Relaxed surfaces of BaSb2Te4 (P63mc)

Miller indices refer to the conventional cell with roughly a = 4.4 Å, c = 29.6 Å. A slab's termination, or an adsorbate's site, needn't be the most stable one. Unless it was free, the lattice is the bulk crystal's, which may come from another functional.

A (0001) slab (2 Ba, 4 Sb and 8 Te atoms), relaxed in r2SCAN+rVV10 with the first 8 atoms held:
14
Lattice="4.4312 0 0 -2.2156 3.8375 0 0 0 42.2191" pbc="T T F"
Ba 0 2.558 13.738
Te 2.216 1.279 16.006
Sb 0 0 17.96
Te 0 2.558 19.573
Te 2.216 1.279 22.646
Sb 0 2.558 24.262
Te 0 0 26.208
Ba 2.216 1.279 28.484
Te 0 2.558 7.909
Sb 2.216 1.279 9.516
Te 0 0 11.475
Te 0 2.558 30.746
Sb 0 0 32.705
Te 2.216 1.279 34.312

A (21-30) slab (16 Ba, 32 Sb and 64 Te atoms), relaxed in r2SCAN+rVV10 with the first 52 atoms held:
112
Lattice="11.7239 0 0 0 29.4924 0 0 0 29.3376" pbc="T T F"
Te 1.675 1.535 12.251
Ba 1.675 7.373 12.251
Te 1.675 13.208 12.251
Sb 1.675 17.897 12.251
Te 1.675 24.387 12.251
Sb 4.187 3.151 12.735
Te 4.187 9.641 12.735
Te 4.187 16.281 12.735
Ba 4.187 22.119 12.735
Te 4.187 27.954 12.735
Te 6.699 5.097 13.218
Sb 6.699 11.595 13.218
Te 6.699 19.843 13.218
Sb 6.699 26.341 13.218
Te 9.212 1.535 13.702
Ba 9.212 7.373 13.702
Te 9.212 13.208 13.702
Sb 9.212 17.897 13.702
Te 9.212 24.387 13.702
Sb 0 3.151 14.185
Te 0 9.641 14.185
Te 0 16.281 14.185
Ba 0 22.119 14.185
Te 0 27.954 14.185
Te 2.512 5.097 14.669
Sb 2.512 11.595 14.669
Te 2.512 19.843 14.669
Sb 2.512 26.341 14.669
Te 5.025 1.535 15.152
Ba 5.025 7.373 15.152
Te 5.025 13.208 15.152
Sb 5.025 17.897 15.152
Te 5.025 24.387 15.152
Sb 7.537 3.151 15.636
Te 7.537 9.641 15.636
Te 7.537 16.281 15.636
Ba 7.537 22.119 15.636
Te 7.537 27.954 15.636
Te 10.049 5.097 16.119
Sb 10.049 11.595 16.119
Te 10.049 19.843 16.119
Sb 10.049 26.341 16.119
Te 0.837 1.535 16.603
Ba 0.837 7.373 16.603
Te 0.837 13.208 16.603
Sb 0.837 17.897 16.603
Te 0.837 24.387 16.603
Sb 3.35 3.151 17.086
Te 3.35 9.641 17.086
Te 3.35 16.281 17.086
Ba 3.35 22.119 17.086
Te 3.35 27.954 17.086
Te 2.44 1.413 8.185
Te 4.95 27.994 8.553
Sb 4.682 3.08 8.743
Te 7.703 5.002 8.766
Ba 10.283 7.091 9.071
Te 10.289 24.392 9.24
Sb 7.147 26.308 9.175
Te 10.045 1.366 9.559
Ba 1.062 22.158 9.621
Te 0.87 9.486 9.797
Sb 0.666 2.834 9.867
Te 0.833 28.007 9.941
Te 3.324 5.034 10.284
Sb 3.221 26.631 10.331
Ba 5.956 7.211 10.529
Te 3.314 19.814 10.46
Te 5.781 24.322 10.647
Sb 3.565 11.676 10.753
Te 5.852 1.564 10.879
Te 8.554 9.341 11.025
Te 5.899 13.175 10.95
Ba 8.474 22.226 11.004
Sb 8.441 3.275 11.125
Sb 6.006 17.895 11.213
Te 8.296 27.863 11.3
Te 8.317 16.281 11.511
Sb 10.966 26.138 11.519
Te 10.981 20.009 11.62
Sb 11.009 10.966 11.735
Te 10.895 5.132 11.831
Te 5.853 19.878 17.506
Sb 5.739 25.713 17.602
Te 5.767 5.262 17.718
Te 8.431 1.534 17.826
Sb 5.782 11.392 17.818
Te 8.452 13.117 18.038
Sb 10.743 3.149 18.124
Sb 8.307 18.021 18.212
Ba 8.275 7.48 18.334
Te 8.195 24.087 18.313
Te 10.85 27.922 18.387
Te 10.896 16.31 18.458
Sb 1.46 26.422 18.584
Te 10.967 9.576 18.691
Ba 10.793 21.957 18.809
Te 1.71 5.068 18.877
Sb 1.803 11.885 19.006
Te 1.701 19.78 19.053
Te 4.191 13.261 19.397
Sb 4.359 17.58 19.47
Te 4.155 24.232 19.54
Ba 3.963 7.412 19.717
Te 6.704 16.112 19.779
Te 6.459 9.646 20.097
Sb 9.601 11.561 20.162
Ba 6.466 21.838 20.267
Sb 0.343 17.826 20.594
Te 9.045 19.748 20.572
Te 0.074 13.248 20.784
Te 2.585 16.16 21.152

A (10-15) slab (16 Ba, 32 Sb and 64 Te atoms), relaxed in r2SCAN+rVV10 with the first 34 atoms held:
112
Lattice="8.8624 0 0 2.2156 35.1848 0 0 0 28.6667" pbc="T T F"
Sb 4.431 9.719 12.314
Sb 8.862 9.719 12.314
Sb 4.431 34.338 13.07
Sb 8.862 34.338 13.07
Te 4.431 6.686 13.393
Te 8.862 6.686 13.393
Sb 4.431 16.397 13.606
Sb 8.862 16.397 13.606
Te 2.216 18.726 13.595
Te 6.647 18.726 13.595
Te 2.216 28.315 13.73
Te 6.647 28.315 13.73
Te 2.216 14.345 13.797
Te 6.647 14.345 13.797
Ba 4.431 21.331 13.764
Ba 8.862 21.331 13.764
Te 2.216 23.93 13.929
Te 6.647 23.93 13.929
Sb 4.431 26.265 13.922
Sb 8.862 26.265 13.922
Ba 4.431 3.39 14.3
Ba 8.862 3.39 14.3
Te 2.216 10.374 14.266
Te 6.647 10.374 14.266
Te 4.431 31.589 14.333
Te 8.862 31.589 14.333
Te 4.431 0.087 15.203
Te 8.862 0.087 15.203
Sb 2.216 7.627 15.531
Sb 6.647 7.627 15.531
Sb 2.216 32.245 16.286
Sb 6.647 32.245 16.286
Te 2.216 4.593 16.609
Te 6.647 4.593 16.609
Te 2.219 0.731 7.894
Te 4.38 4.382 8.537
Te 8.916 4.385 8.53
Sb 0.265 1.844 9.594
Sb 4.169 1.84 9.602
Sb 6.648 11.796 9.633
Sb 2.217 11.875 9.639
Te 2.219 9.17 10.031
Te 6.645 9.091 10.088
Te 4.433 21.018 10.422
Te 8.861 21.018 10.422
Ba 2.213 23.687 10.475
Ba 6.645 23.689 10.474
Ba 2.215 5.718 10.738
Te 4.434 16.628 10.696
Te 8.867 16.629 10.695
Ba 6.65 5.505 10.805
Sb 2.234 18.713 10.762
Sb 6.666 18.724 10.762
Sb 2.2 28.715 10.88
Sb 6.636 28.706 10.89
Te 4.424 30.583 10.904
Te 8.856 30.58 10.882
Te 4.426 26.104 10.989
Te 8.86 26.108 10.989
Te 2.226 33.527 11.342
Te 6.636 33.554 11.328
Te 4.448 12.617 11.368
Te 8.848 12.614 11.37
Te 2.212 2.308 11.765
Te 6.652 2.299 12.001
Te 4.464 16.869 16.887
Te 8.889 16.87 16.886
Te 4.454 12.445 17.007
Te 8.887 12.447 17.006
Sb 2.239 14.489 17.142
Sb 6.664 14.489 17.141
Ba 2.252 19.364 17.182
Ba 6.681 19.374 17.177
Te 4.468 22.015 17.165
Te 8.918 22.01 17.169
Sb 2.239 24.545 17.184
Sb 6.699 24.522 17.189
Te 4.496 26.449 17.205
Te 8.891 26.469 17.215
Te 2.462 29.412 17.15
Te 4.436 8.373 17.35
Te 8.863 8.424 17.376
Ba 2.249 1.306 17.644
Te 6.58 29.636 17.812
Ba 6.768 1.205 17.881
Sb 8.873 31.104 18.661
Sb 4.425 5.6 18.842
Sb 8.854 5.858 18.89
Te 3.725 32.897 19.261
Sb 3.835 30.099 19.504
Te 7.641 33.611 19.625
Te 4.512 2.66 19.848
Te 2.238 10.105 19.791
Te 6.665 10.107 19.788
Sb 4.45 11.958 19.832
Sb 8.883 11.959 19.83
Te 2.243 14.603 20.036
Te 6.672 14.602 20.036
Sb 4.473 22.087 20
Sb 8.908 22.07 20.006
Te 6.686 24.143 20.093
Te 2.25 24.152 20.091
Ba 4.461 17.084 20.382
Ba 8.89 17.083 20.38
Te 0.248 1.161 20.478
Te 2.25 19.74 20.488
Te 6.682 19.746 20.484
Te 2.207 6.418 20.599
Te 6.645 6.428 20.595
Te 9.926 29.99 20.995
Ba 3.237 0.262 21.478
Ba 10.253 33.401 21.55

A (1 1 -2 14) slab (14 Ba, 28 Sb and 56 Te atoms), relaxed in r2SCAN+rVV10 with the first 34 atoms held:
98
Lattice="7.6751 0 0 0 42.8013 0 0 0 26.2542" pbc="T T F"
Te 6.396 1.073 11.779
Te 5.117 22.473 11.779
Te 0 10.462 12.008
Te 3.838 31.862 12.008
Sb 6.396 7.515 12.124
Ba 1.279 13.636 12.131
Sb 3.838 19.756 12.137
Sb 5.117 28.915 12.124
Ba 2.558 35.036 12.131
Sb 0 41.157 12.137
Te 2.558 16.804 12.248
Te 1.279 38.205 12.248
Te 5.117 4.796 12.48
Te 6.396 26.197 12.48
Te 1.279 20.868 13.306
Te 2.558 42.268 13.306
Te 3.838 8.856 13.535
Te 0 30.257 13.535
Sb 2.558 5.909 13.651
Ba 5.117 12.03 13.657
Sb 0 18.151 13.664
Sb 1.279 27.31 13.651
Ba 6.396 33.431 13.657
Sb 3.838 39.551 13.664
Te 6.396 15.198 13.774
Te 5.117 36.599 13.774
Te 1.279 3.191 14.007
Te 2.558 24.591 14.007
Te 5.117 19.262 14.833
Te 6.396 40.663 14.833
Te 0 7.25 15.061
Te 3.838 28.651 15.061
Sb 3.838 16.545 15.191
Sb 0 37.946 15.191
Te 1.277 9.392 8.092
Te 2.56 30.793 8.092
Te 0.134 14.009 9.03
Te 3.703 35.409 9.03
Ba 1.021 17.245 9.097
Ba 2.816 38.645 9.097
Te 6.44 4.444 9.182
Te 5.072 25.844 9.182
Sb 7.524 1.986 9.299
Sb 6.784 10.718 9.326
Te 2.81 20.001 9.326
Sb 3.989 23.387 9.299
Sb 4.728 32.119 9.326
Te 1.028 41.401 9.326
Te 5.205 8.059 9.476
Te 6.308 29.46 9.476
Ba 4.899 15.194 10.173
Ba 6.614 36.595 10.173
Te 2.479 2.559 10.278
Te 1.359 23.96 10.278
Sb 2.684 9.09 10.543
Sb 1.153 30.491 10.543
Te 3.866 12.077 10.61
Sb 0.415 21.336 10.569
Te 7.647 33.477 10.61
Sb 3.422 42.737 10.569
Te 6.276 18.225 11.008
Te 5.237 39.626 11.008
Te 1.32 6.304 11.055
Te 2.517 27.705 11.055
Sb 6.315 4.321 15.17
Ba 1.231 10.317 15.213
Sb 5.198 25.722 15.17
Ba 2.606 31.718 15.213
Te 5.159 1.609 15.284
Te 6.353 23.01 15.284
Te 2.54 13.457 15.375
Te 1.297 34.857 15.375
Sb 7.437 15.158 16.506
Te 1.296 17.575 16.483
Sb 4.076 36.558 16.506
Te 2.542 38.976 16.483
Sb 2.47 2.664 16.577
Sb 1.367 24.065 16.577
Ba 4.991 8.548 16.68
Ba 6.522 29.949 16.68
Te 2.573 21.391 16.774
Te 1.265 42.791 16.774
Te 6.299 11.75 17.029
Te 5.214 33.15 17.029
Te 3.978 5.432 17.122
Te 7.534 26.833 17.122
Sb 6.595 1.094 17.74
Sb 4.918 22.495 17.74
Sb 3.808 12.712 17.775
Te 5.063 15.961 17.794
Sb 0.029 34.113 17.775
Te 6.45 37.362 17.794
Te 0.019 3.634 18.213
Ba 1.226 6.754 18.221
Te 3.818 25.034 18.213
Ba 2.611 28.155 18.221
Te 2.422 10.041 18.354
Te 1.415 31.441 18.354
